Relaxed structures from a DFT study of PH3 adsorbed on hydroxylated monoclinic ZrO2(-111), with 4.5 bridging OH per nm²

They can include metastable forms and reference structures, such as a clean host or a free molecule. Learned potentials proposed many of the starting structures, and made any amorphous part.

A slab (H15O78PZr36), relaxed in r2SCAN+rVV10 with the first 45 atoms held:
130
Lattice="11.9703 0 0 -4.9808 11.1149 0 0 0 27" pbc="T T F"
H 0.136 2.003 5.001
H 6.455 5.707 5.001
H 0.808 9.414 5
H 7.439 2.711 5.131
H 1.79 6.416 5.131
H -3.862 10.115 5.135
O -0.314 2.757 5.399
O 6.005 6.461 5.4
O 0.357 10.167 5.4
O 7.946 3.331 5.665
O 2.297 7.037 5.664
O -3.355 10.739 5.665
O 10.665 0.424 6.316
O 5.014 4.129 6.315
O -0.636 7.834 6.316
O 4.149 0.677 6.63
O 8.146 0.699 6.563
Zr 9.684 2.355 6.648
O -1.501 4.382 6.631
O 2.496 4.404 6.561
Zr 4.033 6.059 6.648
O -3.155 8.109 6.562
O 4.819 8.087 6.63
Zr -1.617 9.764 6.647
Zr 3.741 2.632 7.046
Zr -1.91 6.337 7.046
Zr 4.411 10.042 7.046
Zr 6.226 0.108 7.101
Zr 0.575 3.813 7.1
Zr 6.894 7.518 7.101
O 1.75 2.014 7.175
O 8.07 5.719 7.178
O 2.42 9.424 7.178
Zr 0.501 0.4 7.405
Zr 6.821 4.106 7.405
Zr 1.17 7.811 7.405
O 5.89 2.14 7.743
O 0.24 5.845 7.743
O 6.559 9.55 7.743
O -0.659 2.231 8.026
O 5.661 5.936 8.027
O 0.011 9.641 8.027
O 8.57 3.07 8.241
O 2.919 6.775 8.241
O -2.731 10.48 8.24
O 3.798 3.011 8.989
O -1.852 6.72 8.987
O 4.465 10.426 8.992
O 6.691 0.196 9.324
O 1.036 3.9 9.315
O 7.352 7.609 9.319
O 0.242 0.316 9.546
O 6.561 4.018 9.546
O 0.912 7.725 9.546
Zr 5.566 2.028 9.845
Zr -0.088 5.735 9.843
Zr 6.222 9.447 9.857
O 4.248 0.464 10.009
O -1.405 4.17 10.005
O 4.913 7.872 10.012
Zr -0.283 2.34 10.167
Zr 6.036 6.046 10.166
Zr 0.389 9.752 10.169
Zr 8.62 3.559 10.258
Zr 2.968 7.259 10.262
Zr -2.68 10.966 10.259
O 9.743 1.73 10.422
O 4.09 5.428 10.417
O -1.557 9.136 10.419
Zr 8.439 0.153 10.603
Zr 2.775 3.862 10.584
Zr -2.877 7.571 10.58
O 1.779 1.874 10.882
O 8.093 5.585 10.877
O 2.446 9.284 10.89
O 7.307 1.994 11.12
O 1.649 5.696 11.111
O -3.996 9.407 11.111
O 4.542 2.879 11.443
O -1.112 6.583 11.441
O 5.207 10.286 11.458
O -0.212 2.856 12.185
O 6.091 6.534 12.193
O 0.439 10.245 12.197
O 8.988 3.683 12.391
O 3.339 7.354 12.394
O -2.304 11.073 12.394
O 8.089 0.044 12.715
O 2.446 3.752 12.691
O -3.205 7.459 12.684
Zr 1.525 1.78 13.016
Zr 7.843 5.492 13.019
Zr 2.194 9.186 13.023
O 0.267 0.181 13.249
Zr 7.764 2.092 13.318
O 6.589 3.885 13.268
Zr 2.115 5.787 13.326
O 0.935 7.587 13.263
Zr -3.541 9.495 13.318
Zr 4.6 3.257 13.381
Zr -1.053 6.969 13.377
Zr 5.268 10.676 13.436
O 9.842 1.552 13.727
Zr -1.351 3.558 13.766
O 4.189 5.216 13.799
Zr 4.968 7.239 13.782
O -1.468 8.926 13.802
Zr -0.684 10.949 13.785
O 5.842 1.492 13.875
O 0.191 5.197 13.869
O 6.521 8.882 13.851
O 3.318 1.761 14.12
O -2.331 5.475 14.12
O 3.987 9.147 14.112
O 0.378 2.563 14.769
O 6.711 6.268 14.768
O 1.059 9.975 14.769
O 8.665 3.123 15.04
O 2.99 6.83 15.037
O -2.662 10.552 15.033
H 0.889 3.219 15.257
H 7.225 6.915 15.263
H 1.566 10.636 15.253
H 1.883 0.213 15.403
H 8.212 3.874 15.441
H 2.532 7.585 15.423
P 5.642 11.075 16.341
H -0.222 0.671 16.807
H 9.658 0.756 17
H 5.687 10.038 17.303

A slab (H15O78PZr36), relaxed in r2SCAN+rVV10 with the first 45 atoms held:
130
Lattice="11.9703 0 0 -4.9808 11.1149 0 0 0 27" pbc="T T F"
H 0.136 2.003 5.001
H 6.455 5.707 5.001
H 0.808 9.414 5
H 7.439 2.711 5.131
H 1.79 6.416 5.131
H -3.862 10.115 5.135
O -0.314 2.757 5.399
O 6.005 6.461 5.4
O 0.357 10.167 5.4
O 7.946 3.331 5.665
O 2.297 7.037 5.664
O -3.355 10.739 5.665
O 10.665 0.424 6.316
O 5.014 4.129 6.315
O -0.636 7.834 6.316
O 4.149 0.677 6.63
O 8.146 0.699 6.563
Zr 9.684 2.355 6.648
O -1.501 4.382 6.631
O 2.496 4.404 6.561
Zr 4.033 6.059 6.648
O -3.155 8.109 6.562
O 4.819 8.087 6.63
Zr -1.617 9.764 6.647
Zr 3.741 2.632 7.046
Zr -1.91 6.337 7.046
Zr 4.411 10.042 7.046
Zr 6.226 0.108 7.101
Zr 0.575 3.813 7.1
Zr 6.894 7.518 7.101
O 1.75 2.014 7.175
O 8.07 5.719 7.178
O 2.42 9.424 7.178
Zr 0.501 0.4 7.405
Zr 6.821 4.106 7.405
Zr 1.17 7.811 7.405
O 5.89 2.14 7.743
O 0.24 5.845 7.743
O 6.559 9.55 7.743
O -0.659 2.231 8.026
O 5.661 5.936 8.027
O 0.011 9.641 8.027
O 8.57 3.07 8.241
O 2.919 6.775 8.241
O -2.731 10.48 8.24
O 3.798 3.011 8.989
O -1.852 6.721 8.987
O 4.465 10.426 8.991
O 6.691 0.196 9.324
O 1.036 3.9 9.315
O 7.352 7.609 9.319
O 0.242 0.316 9.546
O 6.561 4.018 9.546
O 0.912 7.726 9.546
Zr 5.566 2.028 9.845
Zr -0.088 5.735 9.843
Zr 6.222 9.447 9.857
O 4.248 0.464 10.009
O -1.405 4.171 10.005
O 4.913 7.872 10.012
Zr -0.282 2.34 10.167
Zr 6.037 6.046 10.166
Zr 0.389 9.752 10.169
Zr 8.62 3.559 10.258
Zr 2.968 7.259 10.262
Zr -2.68 10.966 10.259
O 9.743 1.73 10.422
O 4.09 5.428 10.417
O -1.557 9.136 10.419
Zr 8.439 0.153 10.603
Zr 2.775 3.863 10.584
Zr -2.877 7.571 10.58
O 1.779 1.874 10.882
O 8.094 5.585 10.877
O 2.446 9.284 10.89
O 7.307 1.994 11.12
O 1.649 5.696 11.111
O -3.996 9.407 11.111
O 4.542 2.879 11.442
O -1.111 6.584 11.441
O 5.207 10.286 11.457
O -0.213 2.856 12.186
O 6.091 6.534 12.193
O 0.439 10.245 12.197
O 8.989 3.683 12.391
O 3.339 7.354 12.394
O -2.304 11.073 12.394
O 8.09 0.045 12.715
O 2.447 3.752 12.691
O -3.204 7.46 12.684
Zr 1.525 1.78 13.016
Zr 7.843 5.491 13.018
Zr 2.194 9.186 13.023
O 0.267 0.181 13.251
Zr 7.765 2.092 13.318
O 6.589 3.885 13.267
Zr 2.115 5.787 13.326
O 0.935 7.587 13.263
Zr -3.541 9.495 13.318
Zr 4.6 3.257 13.38
Zr -1.053 6.969 13.377
Zr 5.268 10.676 13.436
O 9.842 1.551 13.73
Zr -1.35 3.558 13.766
O 4.189 5.216 13.799
Zr 4.968 7.238 13.782
O -1.468 8.927 13.803
Zr -0.684 10.948 13.785
O 5.842 1.493 13.874
O 0.191 5.198 13.869
O 6.52 8.882 13.85
O 3.319 1.761 14.119
O -2.331 5.475 14.12
O 3.986 9.146 14.111
O 0.381 2.566 14.769
O 6.711 6.268 14.768
O 1.06 9.976 14.768
O 8.665 3.124 15.04
O 2.99 6.83 15.037
O -2.664 10.552 15.034
H 0.892 3.224 15.253
H 7.224 6.915 15.263
H 1.566 10.639 15.25
H 1.88 0.212 15.404
H 8.211 3.875 15.44
H 2.532 7.585 15.423
P 5.626 11.073 16.341
H -0.272 0.728 16.795
H 9.607 0.704 17.006
H 5.729 10.042 17.304

A slab (H15O78PZr36), relaxed in r2SCAN+rVV10 with the first 45 atoms held:
130
Lattice="11.9703 0 0 -4.9808 11.1149 0 0 0 27" pbc="T T F"
H 0.136 2.003 5.001
H 6.455 5.707 5.001
H 0.808 9.414 5
H 7.439 2.711 5.131
H 1.79 6.416 5.131
H -3.862 10.115 5.135
O -0.314 2.757 5.399
O 6.005 6.461 5.4
O 0.357 10.167 5.4
O 7.946 3.331 5.665
O 2.297 7.037 5.664
O -3.355 10.739 5.665
O 10.665 0.424 6.316
O 5.014 4.129 6.315
O -0.636 7.834 6.316
O 4.149 0.677 6.63
O 8.146 0.699 6.563
Zr 9.684 2.355 6.648
O -1.501 4.382 6.631
O 2.496 4.404 6.561
Zr 4.033 6.059 6.648
O -3.155 8.109 6.562
O 4.819 8.087 6.63
Zr -1.617 9.764 6.647
Zr 3.741 2.632 7.046
Zr -1.91 6.337 7.046
Zr 4.411 10.042 7.046
Zr 6.226 0.108 7.101
Zr 0.575 3.813 7.1
Zr 6.894 7.518 7.101
O 1.75 2.014 7.175
O 8.07 5.719 7.178
O 2.42 9.424 7.178
Zr 0.501 0.4 7.405
Zr 6.821 4.106 7.405
Zr 1.17 7.811 7.405
O 5.89 2.14 7.743
O 0.24 5.845 7.743
O 6.559 9.55 7.743
O -0.659 2.231 8.026
O 5.661 5.936 8.027
O 0.011 9.641 8.027
O 8.57 3.07 8.241
O 2.919 6.775 8.241
O -2.731 10.48 8.24
O 3.798 3.011 8.989
O -1.852 6.72 8.987
O 4.465 10.425 8.992
O 6.691 0.197 9.324
O 1.036 3.9 9.315
O 7.352 7.609 9.319
O 0.242 0.316 9.546
O 6.561 4.018 9.546
O 0.911 7.725 9.546
Zr 5.566 2.028 9.845
Zr -0.088 5.735 9.843
Zr 6.222 9.447 9.857
O 4.248 0.464 10.009
O -1.405 4.17 10.005
O 4.913 7.872 10.012
Zr -0.283 2.34 10.167
Zr 6.036 6.046 10.166
Zr 0.39 9.752 10.17
Zr 8.62 3.559 10.258
Zr 2.968 7.259 10.262
Zr -2.68 10.966 10.259
O 9.743 1.73 10.421
O 4.091 5.428 10.417
O -1.557 9.136 10.418
Zr 8.439 0.153 10.603
Zr 2.775 3.863 10.584
Zr -2.877 7.57 10.58
O 1.779 1.874 10.882
O 8.093 5.585 10.876
O 2.446 9.283 10.889
O 7.307 1.994 11.119
O 1.649 5.696 11.112
O -3.996 9.407 11.112
O 4.542 2.879 11.443
O -1.112 6.583 11.441
O 5.208 10.286 11.459
O -0.211 2.856 12.186
O 6.09 6.535 12.194
O 0.439 10.242 12.196
O 8.987 3.686 12.39
O 3.339 7.355 12.395
O -2.303 11.075 12.393
O 8.086 0.042 12.713
O 2.447 3.752 12.691
O -3.205 7.459 12.683
Zr 1.525 1.78 13.015
Zr 7.842 5.492 13.019
Zr 2.195 9.185 13.023
O 0.269 0.179 13.246
Zr 7.764 2.091 13.314
O 6.589 3.885 13.269
Zr 2.115 5.786 13.328
O 0.935 7.585 13.264
Zr -3.539 9.494 13.317
Zr 4.599 3.257 13.381
Zr -1.053 6.967 13.378
Zr 5.269 10.677 13.436
O 9.838 1.552 13.712
Zr -1.352 3.558 13.765
O 4.188 5.216 13.799
Zr 4.968 7.239 13.783
O -1.467 8.924 13.799
Zr -0.683 10.949 13.785
O 5.84 1.491 13.872
O 0.19 5.193 13.869
O 6.524 8.883 13.858
O 3.317 1.763 14.121
O -2.332 5.475 14.12
O 3.989 9.149 14.112
O 0.367 2.548 14.775
O 6.71 6.268 14.768
O 1.059 9.974 14.768
O 8.67 3.119 15.039
O 2.992 6.832 15.037
O -2.651 10.554 15.031
H 0.877 3.19 15.28
H 7.223 6.916 15.262
H 1.567 10.632 15.255
H 1.899 0.221 15.395
H 8.217 3.87 15.44
H 2.534 7.587 15.424
P 10.713 -0.001 16.339
H 0.051 0.225 16.817
H 10.12 1.132 16.937
H 5.368 10.183 17.341

A slab (H15O78PZr36), relaxed in r2SCAN+rVV10 with the first 45 atoms held:
130
Lattice="11.9703 0 0 -4.9808 11.1149 0 0 0 27" pbc="T T F"
H 0.136 2.003 5.001
H 6.455 5.707 5.001
H 0.808 9.414 5
H 7.439 2.711 5.131
H 1.79 6.416 5.131
H -3.862 10.115 5.135
O -0.314 2.757 5.399
O 6.005 6.461 5.4
O 0.357 10.167 5.4
O 7.946 3.331 5.665
O 2.297 7.037 5.664
O -3.355 10.739 5.665
O 10.665 0.424 6.316
O 5.014 4.129 6.315
O -0.636 7.834 6.316
O 4.149 0.677 6.63
O 8.146 0.699 6.563
Zr 9.684 2.355 6.648
O -1.501 4.382 6.631
O 2.496 4.404 6.561
Zr 4.033 6.059 6.648
O -3.155 8.109 6.562
O 4.819 8.087 6.63
Zr -1.617 9.764 6.647
Zr 3.741 2.632 7.046
Zr -1.91 6.337 7.046
Zr 4.411 10.042 7.046
Zr 6.226 0.108 7.101
Zr 0.575 3.813 7.1
Zr 6.894 7.518 7.101
O 1.75 2.014 7.175
O 8.07 5.719 7.178
O 2.42 9.424 7.178
Zr 0.501 0.4 7.405
Zr 6.821 4.106 7.405
Zr 1.17 7.811 7.405
O 5.89 2.14 7.743
O 0.24 5.845 7.743
O 6.559 9.55 7.743
O -0.659 2.231 8.026
O 5.661 5.936 8.027
O 0.011 9.641 8.027
O 8.57 3.07 8.241
O 2.919 6.775 8.241
O -2.731 10.48 8.24
O 3.797 3.013 8.988
O -1.854 6.717 8.988
O 4.467 10.423 8.989
O 6.687 0.197 9.319
O 1.034 3.9 9.316
O 7.355 7.605 9.318
O 0.242 0.315 9.545
O 6.562 4.019 9.546
O 0.91 7.724 9.546
Zr 5.563 2.03 9.845
Zr -0.089 5.735 9.843
Zr 6.232 9.44 9.843
O 4.247 0.465 10.011
O -1.406 4.168 10.013
O 4.916 7.873 10.012
Zr -0.283 2.34 10.168
Zr 6.036 6.045 10.17
Zr 0.387 9.75 10.17
Zr 8.618 3.554 10.265
Zr 2.968 7.263 10.263
Zr -2.68 10.967 10.262
O 9.742 1.725 10.421
O 4.091 5.432 10.419
O -1.559 9.135 10.419
Zr 8.424 0.16 10.587
Zr 2.774 3.865 10.584
Zr -2.877 7.569 10.586
O 1.778 1.875 10.883
O 8.095 5.579 10.886
O 2.447 9.285 10.884
O 7.301 1.994 11.119
O 1.651 5.699 11.111
O -3.999 9.405 11.112
O 4.543 2.889 11.439
O -1.113 6.584 11.44
O 5.21 10.289 11.44
O -0.218 2.843 12.192
O 6.091 6.534 12.198
O 0.442 10.243 12.192
O 8.988 3.659 12.402
O 3.346 7.364 12.396
O -2.303 11.073 12.395
O 8.098 0.047 12.691
O 2.447 3.755 12.689
O -3.207 7.46 12.689
Zr 1.53 1.78 13.023
Zr 7.845 5.485 13.025
Zr 2.192 9.192 13.027
O 0.271 0.18 13.256
Zr 7.768 2.075 13.344
O 6.596 3.879 13.293
Zr 2.117 5.79 13.326
O 0.938 7.585 13.251
Zr -3.532 9.497 13.327
Zr 4.601 3.259 13.378
Zr -1.05 6.968 13.377
Zr 5.271 10.67 13.376
O 5.83 1.489 13.839
O 9.852 1.522 13.775
Zr -1.342 3.548 13.777
O 4.189 5.221 13.801
Zr 4.968 7.245 13.789
O -1.462 8.924 13.795
Zr -0.673 10.953 13.788
O 0.194 5.197 13.869
O 6.516 8.906 13.871
O 3.321 1.768 14.122
O -2.326 5.47 14.115
O 3.997 9.17 14.117
O 0.39 2.562 14.767
O 6.715 6.277 14.768
O 1.062 9.978 14.751
O 2.997 6.847 15.032
O -2.647 10.55 15.031
O 8.687 3.14 15.05
H 1.612 10.607 15.245
H 0.902 3.194 15.282
H 7.224 6.924 15.269
H 1.884 0.192 15.426
H 8.238 3.901 15.437
H 2.542 7.601 15.425
H 9.727 0.713 16.534
P 8.326 0.556 16.637
H 8.139 1.635 17.53
H 3.401 10.674 17.647
